Relaxed structures from a DFT study of Sn on Si's site at the 90° Shockley partial in Si (Fd-3m)

They can include metastable forms and reference structures, such as a clean host or a free molecule. Learned potentials proposed many of the starting structures, and made any amorphous part.

The defect in the dipole's cell (Si575Sn), relaxed in r2SCAN:
576
Lattice="18.8602 -18.9094 0.0129 21.0645 18.9094 -0.0214 0 0 15.3992" pbc="T T T"
Si 19.641 -16.153 0.018
Si 21.837 -15.37 0.009
Si 15.068 -12.998 0.014
Si 17.29 -12.205 0.014
Si 23.929 -12.166 0.009
Si 10.532 -9.867 0.01
Si 17.261 -9.841 0.014
Si 19.523 -6.688 0.013
Si 26.131 -6.698 -0.001
Si 8.258 -5.885 0.01
Si 15.068 -5.895 0.005
Si 21.75 -5.898 0.006
Si 28.343 -5.931 0.022
Si 28.386 -3.586 0.03
Si 15.166 -3.526 0.003
Si 21.854 -3.538 0.008
Si 3.679 -2.76 0.02
Si 24.089 -2.751 0
Si 17.736 -0.389 0.006
Si 1.081 0.394 0.03
Si 34.014 2.704 0.014
Si 7.342 2.787 0.001
Si 20.26 2.753 0.005
Si 13.745 2.896 0.017
Si 29.33 3.43 0.045
Si 22.51 3.546 0.005
Si 36.224 3.547 0.005
Si 15.954 3.609 0.007
Si 29.358 5.827 0.021
Si 16.016 5.944 0.01
Si 22.616 5.904 0.004
Si 31.604 6.641 -0.002
Si 18.226 6.713 0.004
Si 24.861 6.678 0.007
Si 24.89 9.045 0.003
Si 11.647 9.062 -0.009
Si 18.249 9.058 0.006
Si 13.851 9.827 0.026
Si 27.124 9.827 0.014
Si 20.456 9.85 -0.001
Si 20.421 12.205 -0.003
Si 27.101 12.202 0.002
Si 16.021 12.941 -0.011
Si 22.63 12.994 -0.005
Si 22.536 15.353 -0.007
Si 18.104 16.134 -0.011
Si 3.348 -0.401 0.081
Si 7.631 0.425 0.072
Si 13.827 12.159 0.058
Si 30.599 -2.855 0.157
Si 13.349 0.614 0.263
Si 31.136 -0.611 0.661
Si 11.136 0.616 1.255
Si 33.338 -0.61 1.659
Si 20.682 -9.902 1.794
Si 11.719 -3.424 1.806
Si 10.58 2.867 1.76
Si 16.321 -16.149 1.942
Si 18.523 -15.346 1.944
Si 18.42 -12.988 1.937
Si 25.028 -12.962 1.921
Si 13.889 -12.259 1.936
Si 20.645 -12.237 1.912
Si 13.86 -9.864 1.914
Si 27.192 -9.82 1.907
Si 16.088 -9.065 1.918
Si 29.408 -9.096 1.927
Si 9.425 -9.043 1.942
Si 22.847 -9.044 1.911
Si 29.401 -6.776 1.933
Si 16.163 -6.684 1.943
Si 22.834 -6.689 1.93
Si 9.433 -6.638 1.93
Si 18.401 -5.865 1.917
Si 25.051 -5.909 1.925
Si 11.684 -5.824 1.869
Si 25.143 -3.555 1.927
Si 4.833 -3.537 1.949
Si 18.508 -3.511 1.924
Si 33.748 -2.899 1.927
Si 14.056 -2.699 1.908
Si 20.77 -2.743 1.928
Si 21.047 -0.393 1.911
Si 27.613 -0.428 1.884
Si 23.32 0.394 1.863
Si 37.708 0.4 1.915
Si 23.621 2.743 1.918
Si 4.078 2.755 1.933
Si 16.967 2.761 1.937
Si 32.728 3.382 1.929
Si 19.194 3.549 1.933
Si 25.914 3.491 1.915
Si 6.228 3.604 1.905
Si 12.713 3.731 1.921
Si 32.715 5.797 1.919
Si 19.297 5.904 1.929
Si 25.987 5.868 1.921
Si 12.736 6.038 1.931
Si 14.95 6.741 1.935
Si 21.521 6.699 1.928
Si 8.345 6.766 1.862
Si 28.262 9.028 1.938
Si 14.955 9.068 1.946
Si 21.554 9.058 1.927
Si 17.154 9.849 1.93
Si 23.779 9.846 1.926
Si 17.117 12.192 1.928
Si 23.754 12.21 1.924
Si 19.309 12.989 1.923
Si 25.978 13.007 1.927
Si 19.21 15.339 1.915
Si 21.396 16.142 1.916
Si 21.08 18.5 1.927
Si 31.593 -6.011 2.021
Si 27.359 -2.786 1.957
Si 7.057 -2.709 1.957
Si 14.53 -0.371 2.009
Si 4.48 0.409 2.001
Si 16.747 0.407 1.96
Si 30.381 2.644 2.03
Si 28.248 6.628 1.96
Si 31.575 -3.687 2.09
Si 6.793 -0.342 2.107
Si 29.809 0.338 2.322
Si 11.235 -0.342 3.462
Si 34.245 0.327 3.678
Si 9.469 3.683 3.695
Si 26.091 -9.071 3.839
Si 12.767 -9.032 3.847
Si 12.788 -6.632 3.825
Si 24.091 -2.739 3.849
Si 10.659 -2.649 3.754
Si 24.303 -0.39 3.824
Si 36.562 -0.419 3.784
Si 1.103 0.404 3.846
Si 26.519 0.377 3.776
Si 33.973 2.689 3.829
Si 13.686 2.784 3.827
Si 22.524 3.542 3.845
Si 36.194 3.511 3.836
Si 22.628 5.905 3.847
Si 9.452 6.007 3.764
Si 24.875 6.683 3.844
Si 24.908 9.059 3.846
Si 20.412 12.195 3.848
Si 27.145 12.251 3.847
Si 22.619 12.984 3.846
Si 22.518 15.34 3.841
Si 18.107 16.145 3.838
Si 19.647 -16.146 3.869
Si 21.834 -15.346 3.87
Si 15.042 -13.04 3.859
Si 21.74 -12.995 3.862
Si 17.257 -12.249 3.861
Si 23.931 -12.198 3.857
Si 10.541 -9.872 3.863
Si 17.095 -9.907 3.86
Si 23.893 -9.855 3.856
Sn 19.486 -9.059 3.859
Si 26.093 -6.743 3.85
Si 19.526 -6.523 3.856
Si 28.308 -6.04 3.854
Si 15.049 -5.867 3.864
Si 21.774 -5.861 3.856
Si 8.321 -5.805 3.864
Si 28.331 -3.733 3.864
Si 34.816 -3.611 3.88
Si 15.126 -3.489 3.87
Si 21.869 -3.516 3.852
Si 8.31 -3.39 3.854
Si 3.654 -2.769 3.864
Si 17.419 -2.734 3.867
Si 3.334 -0.409 3.87
Si 17.722 -0.386 3.922
Si 13.431 0.427 3.901
Si 19.996 0.4 3.872
Si 26.987 2.703 3.877
Si 20.272 2.751 3.855
Si 7.296 2.89 3.857
Si 15.902 3.558 3.857
Si 29.354 5.821 3.916
Si 15.993 5.909 3.859
Si 31.605 6.633 3.855
Si 18.208 6.69 3.853
Si 11.644 6.773 3.852
Si 18.237 9.04 3.85
Si 11.642 9.093 3.859
Si 13.858 9.817 3.878
Si 20.445 9.839 3.852
Si 27.147 9.859 3.855
Si 13.841 12.14 3.91
Si 16.019 12.956 3.862
Si 30.465 -2.871 4.025
Si 29.323 3.422 3.979
Si 7.705 0.6 4.123
Si 29.908 -0.62 4.531
Si 9.908 0.606 5.124
Si 27.694 -0.615 5.522
Si 10.446 2.85 5.628
Si 11.709 -3.435 5.739
Si 33.411 -0.435 5.716
Si 37.695 0.392 5.704
Si 8.359 6.747 5.715
Si 21.101 18.508 5.742
Si 16.296 -16.159 5.787
Si 18.505 -15.358 5.792
Si 18.41 -12.999 5.792
Si 25.026 -12.947 5.797
Si 13.933 -12.211 5.785
Si 20.637 -12.249 5.813
Si 13.882 -9.832 5.787
Si 27.199 -9.829 5.76
Si 22.836 -9.062 5.804
Si 29.403 -9.065 5.794
Si 9.423 -9.049 5.79
Si 16.106 -9.05 5.803
Si 16.177 -6.679 5.776
Si 22.816 -6.712 5.785
Si 29.397 -6.743 5.802
Si 9.431 -6.648 5.786
Si 31.602 -6.002 5.844
Si 18.413 -5.864 5.801
Si 25.028 -5.943 5.776
Si 11.678 -5.832 5.764
Si 4.818 -3.554 5.78
Si 25.091 -3.606 5.778
Si 18.522 -3.515 5.796
Si 27.3 -2.897 5.769
Si 33.703 -2.796 5.785
Si 7.027 -2.711 5.771
Si 14.017 -2.693 5.819
Si 20.783 -2.743 5.781
Si 21.065 -0.394 5.792
Si 4.32 0.403 5.822
Si 16.588 0.413 5.846
Si 23.304 0.407 5.773
Si 4.082 2.767 5.783
Si 16.954 2.754 5.784
Si 23.6 2.756 5.781
Si 19.19 3.542 5.777
Si 25.874 3.528 5.781
Si 32.854 3.503 5.787
Si 6.238 3.627 5.801
Si 12.659 3.584 5.754
Si 12.704 5.929 5.762
Si 19.295 5.901 5.777
Si 25.971 5.894 5.78
Si 32.778 5.877 5.776
Si 14.916 6.698 5.784
Si 21.523 6.689 5.773
Si 28.226 6.663 5.81
Si 14.938 9.037 5.799
Si 21.554 9.05 5.773
Si 28.253 9.048 5.787
Si 17.145 9.818 5.776
Si 23.779 9.833 5.772
Si 17.12 12.159 5.773
Si 23.749 12.198 5.768
Si 19.305 12.988 5.771
Si 25.971 12.992 5.77
Si 19.215 15.345 5.766
Si 21.403 16.145 5.766
Si 20.671 -9.914 5.926
Si 31.578 -3.68 5.898
Si 6.528 -0.377 5.883
Si 14.266 -0.332 5.947
Si 30.631 2.676 5.89
Si 31.228 0.369 6.177
Si 9.815 -0.374 7.309
Si 26.776 0.331 7.538
Si 10.407 -2.682 7.596
Si 24.453 -0.409 7.64
Si 34.516 0.37 7.601
Si 9.466 3.674 7.587
Si 9.445 5.997 7.641
Si 19.641 -16.153 7.719
Si 21.837 -15.37 7.729
Si 15.068 -12.998 7.715
Si 21.751 -13.021 7.731
Si 17.29 -12.205 7.719
Si 23.929 -12.165 7.715
Si 10.532 -9.867 7.723
Si 17.261 -9.841 7.713
Si 23.933 -9.821 7.725
Si 12.761 -9.053 7.709
Si 19.49 -9.053 7.749
Si 26.131 -9.038 7.696
Si 12.81 -6.667 7.676
Si 19.523 -6.689 7.71
Si 26.131 -6.698 7.701
Si 8.258 -5.885 7.71
Si 15.068 -5.895 7.705
Si 21.75 -5.898 7.711
Si 28.342 -5.931 7.723
Si 28.386 -3.586 7.731
Si 34.808 -3.634 7.685
Si 8.185 -3.513 7.698
Si 15.166 -3.526 7.706
Si 21.854 -3.538 7.709
Si 3.679 -2.76 7.719
Si 24.089 -2.751 7.701
Si 17.434 -2.733 7.716
Si 17.736 -0.389 7.72
Si 36.725 -0.412 7.663
Si 1.081 0.393 7.729
Si 19.978 0.404 7.697
Si 27.023 2.692 7.667
Si 34.014 2.704 7.714
Si 7.342 2.788 7.701
Si 20.26 2.753 7.707
Si 13.745 2.896 7.716
Si 29.33 3.43 7.747
Si 22.51 3.546 7.706
Si 36.224 3.547 7.705
Si 15.954 3.609 7.707
Si 29.358 5.827 7.722
Si 16.016 5.944 7.709
Si 22.616 5.904 7.704
Si 31.604 6.641 7.701
Si 11.648 6.74 7.682
Si 18.226 6.713 7.703
Si 24.861 6.678 7.707
Si 24.89 9.045 7.703
Si 11.647 9.062 7.69
Si 18.249 9.058 7.704
Si 13.852 9.827 7.724
Si 27.124 9.827 7.714
Si 20.456 9.85 7.698
Si 20.421 12.205 7.696
Si 27.101 12.202 7.701
Si 16.021 12.941 7.689
Si 22.63 12.994 7.695
Si 22.536 15.353 7.692
Si 18.104 16.134 7.689
Si 3.349 -0.401 7.781
Si 7.631 0.425 7.771
Si 13.827 12.159 7.757
Si 30.599 -2.854 7.858
Si 13.35 0.614 7.963
Si 31.136 -0.611 8.362
Si 11.136 0.616 8.954
Si 33.34 -0.606 9.362
Si 11.718 -3.424 9.506
Si 10.581 2.867 9.459
Si 16.324 -16.147 9.642
Si 18.526 -15.347 9.644
Si 18.424 -12.991 9.64
Si 25.03 -12.963 9.624
Si 13.894 -12.256 9.639
Si 20.633 -12.202 9.639
Si 13.888 -9.863 9.63
Si 27.205 -9.821 9.614
Si 16.13 -9.063 9.639
Si 29.418 -9.095 9.63
Si 9.42 -9.043 9.647
Si 22.812 -9.043 9.636
Si 29.404 -6.776 9.633
Si 16.167 -6.686 9.64
Si 22.837 -6.692 9.634
Si 9.432 -6.638 9.631
Si 18.414 -5.904 9.636
Si 25.053 -5.909 9.626
Si 11.684 -5.823 9.57
Si 25.142 -3.557 9.628
Si 4.833 -3.538 9.648
Si 18.517 -3.538 9.64
Si 33.749 -2.895 9.628
Si 14.055 -2.699 9.609
Si 20.77 -2.748 9.631
Si 21.046 -0.397 9.614
Si 27.612 -0.428 9.584
Si 23.318 0.391 9.564
Si 37.709 0.402 9.614
Si 4.083 2.745 9.64
Si 23.62 2.74 9.619
Si 16.965 2.765 9.639
Si 32.731 3.384 9.631
Si 25.913 3.489 9.616
Si 6.23 3.603 9.606
Si 19.193 3.551 9.634
Si 12.713 3.731 9.62
Si 32.718 5.799 9.621
Si 19.297 5.905 9.629
Si 25.985 5.866 9.621
Si 12.738 6.038 9.63
Si 14.951 6.743 9.633
Si 21.521 6.699 9.628
Si 8.348 6.765 9.563
Si 28.258 9.027 9.64
Si 14.957 9.069 9.644
Si 21.553 9.058 9.626
Si 17.156 9.85 9.628
Si 23.778 9.846 9.625
Si 17.118 12.192 9.627
Si 23.754 12.21 9.623
Si 19.309 12.989 9.622
Si 25.977 13.006 9.626
Si 19.211 15.339 9.614
Si 21.396 16.142 9.616
Si 21.081 18.5 9.626
Si 20.602 -9.843 9.653
Si 31.595 -6.01 9.721
Si 27.358 -2.786 9.657
Si 7.057 -2.711 9.656
Si 14.53 -0.37 9.71
Si 4.483 0.402 9.703
Si 16.744 0.413 9.666
Si 30.383 2.645 9.731
Si 28.247 6.627 9.661
Si 31.576 -3.686 9.79
Si 6.796 -0.345 9.807
Si 29.808 0.338 10.023
Si 11.234 -0.342 11.161
Si 34.251 0.336 11.378
Si 9.472 3.681 11.395
Si 26.097 -9.07 11.539
Si 12.772 -9.032 11.547
Si 26.096 -6.743 11.55
Si 12.791 -6.632 11.524
Si 24.076 -2.759 11.548
Si 10.657 -2.648 11.453
Si 24.295 -0.404 11.524
Si 36.565 -0.417 11.484
Si 1.104 0.401 11.546
Si 26.512 0.369 11.475
Si 33.986 2.703 11.528
Si 13.686 2.785 11.527
Si 22.523 3.541 11.544
Si 36.21 3.531 11.536
Si 22.627 5.904 11.547
Si 9.456 6.005 11.464
Si 24.873 6.682 11.543
Si 24.904 9.059 11.545
Si 20.412 12.194 11.548
Si 27.143 12.25 11.546
Si 22.619 12.983 11.546
Si 22.517 15.339 11.54
Si 18.108 16.146 11.538
Si 19.649 -16.149 11.569
Si 21.836 -15.349 11.57
Si 15.063 -13.012 11.558
Si 21.738 -12.998 11.562
Si 17.288 -12.215 11.561
Si 23.93 -12.196 11.557
Si 10.543 -9.872 11.563
Si 23.898 -9.852 11.555
Si 17.261 -9.849 11.559
Si 19.488 -9.059 11.558
Si 19.521 -6.698 11.556
Si 28.311 -6.04 11.554
Si 15.054 -5.87 11.564
Si 21.746 -5.904 11.556
Si 8.32 -5.805 11.564
Si 28.332 -3.733 11.563
Si 34.818 -3.61 11.58
Si 15.127 -3.492 11.569
Si 21.849 -3.548 11.552
Si 8.309 -3.391 11.554
Si 3.654 -2.774 11.564
Si 17.421 -2.739 11.566
Si 3.334 -0.415 11.57
Si 17.723 -0.388 11.622
Si 13.43 0.428 11.6
Si 19.995 0.4 11.572
Si 26.984 2.697 11.576
Si 20.272 2.751 11.555
Si 7.3 2.888 11.556
Si 15.9 3.563 11.557
Si 29.353 5.819 11.615
Si 15.992 5.913 11.559
Si 31.605 6.633 11.554
Si 18.208 6.692 11.552
Si 11.647 6.773 11.552
Si 18.237 9.041 11.55
Si 11.652 9.093 11.559
Si 13.866 9.819 11.578
Si 20.445 9.839 11.551
Si 27.141 9.858 11.554
Si 13.843 12.141 11.61
Si 16.021 12.958 11.562
Si 30.465 -2.87 11.725
Si 29.321 3.42 11.679
Si 7.706 0.598 11.823
Si 29.907 -0.619 12.231
Si 9.909 0.606 12.825
Si 27.694 -0.615 13.222
Si 10.447 2.85 13.328
Si 11.708 -3.434 13.438
Si 33.413 -0.431 13.413
Si 37.696 0.394 13.404
Si 8.362 6.746 13.412
Si 21.102 18.508 13.442
Si 16.299 -16.156 13.486
Si 18.508 -15.359 13.491
Si 18.414 -13 13.488
Si 25.029 -12.949 13.494
Si 13.937 -12.208 13.483
Si 20.624 -12.213 13.486
Si 20.591 -9.854 13.467
Si 13.91 -9.832 13.47
Si 27.212 -9.831 13.452
Si 22.801 -9.061 13.478
Si 29.413 -9.065 13.49
Si 9.418 -9.049 13.485
Si 16.148 -9.049 13.483
Si 16.181 -6.681 13.479
Si 22.819 -6.714 13.48
Si 29.4 -6.743 13.501
Si 9.431 -6.648 13.485
Si 31.604 -6 13.543
Si 18.425 -5.902 13.482
Si 25.03 -5.944 13.475
Si 11.678 -5.831 13.462
Si 4.818 -3.555 13.481
Si 25.09 -3.608 13.478
Si 18.531 -3.542 13.479
Si 27.299 -2.898 13.468
Si 33.704 -2.793 13.483
Si 7.027 -2.714 13.47
Si 14.015 -2.693 13.516
Si 20.782 -2.748 13.478
Si 21.064 -0.398 13.489
Si 4.322 0.396 13.519
Si 16.585 0.419 13.54
Si 23.303 0.404 13.471
Si 4.087 2.757 13.476
Si 16.953 2.759 13.481
Si 23.599 2.754 13.48
Si 19.189 3.543 13.475
Si 25.873 3.526 13.48
Si 32.857 3.506 13.486
Si 6.24 3.625 13.499
Si 12.66 3.585 13.454
Si 12.706 5.93 13.463
Si 19.295 5.902 13.476
Si 25.969 5.892 13.479
Si 32.781 5.879 13.474
Si 14.916 6.699 13.485
Si 21.522 6.69 13.473
Si 28.225 6.663 13.509
Si 14.94 9.038 13.501
Si 21.553 9.05 13.473
Si 28.249 9.048 13.484
Si 17.147 9.818 13.477
Si 23.778 9.833 13.472
Si 17.121 12.159 13.472
Si 23.749 12.198 13.468
Si 19.305 12.988 13.471
Si 25.97 12.991 13.47
Si 19.215 15.345 13.465
Si 21.403 16.145 13.466
Si 31.58 -3.678 13.597
Si 6.53 -0.38 13.583
Si 14.265 -0.331 13.645
Si 30.633 2.678 13.588
Si 31.229 0.37 13.875
Si 9.815 -0.375 15.01
Si 26.776 0.331 15.238
Si 10.407 -2.683 15.296
Si 24.454 -0.409 15.339
Si 34.516 0.37 15.301
Si 9.466 3.674 15.287
Si 9.445 5.997 15.341
Si 21.751 -13.021 15.396
Si 23.932 -9.821 15.391
Si 12.761 -9.053 15.386
Si 19.49 -9.053 15.374
Si 26.131 -9.039 15.374
Si 12.81 -6.667 15.373
Si 34.808 -3.634 15.383
Si 8.185 -3.513 15.398
Si 17.434 -2.733 15.392
Si 36.725 -0.412 15.362
Si 19.978 0.405 15.392
Si 27.023 2.692 15.366
Si 11.648 6.74 15.382
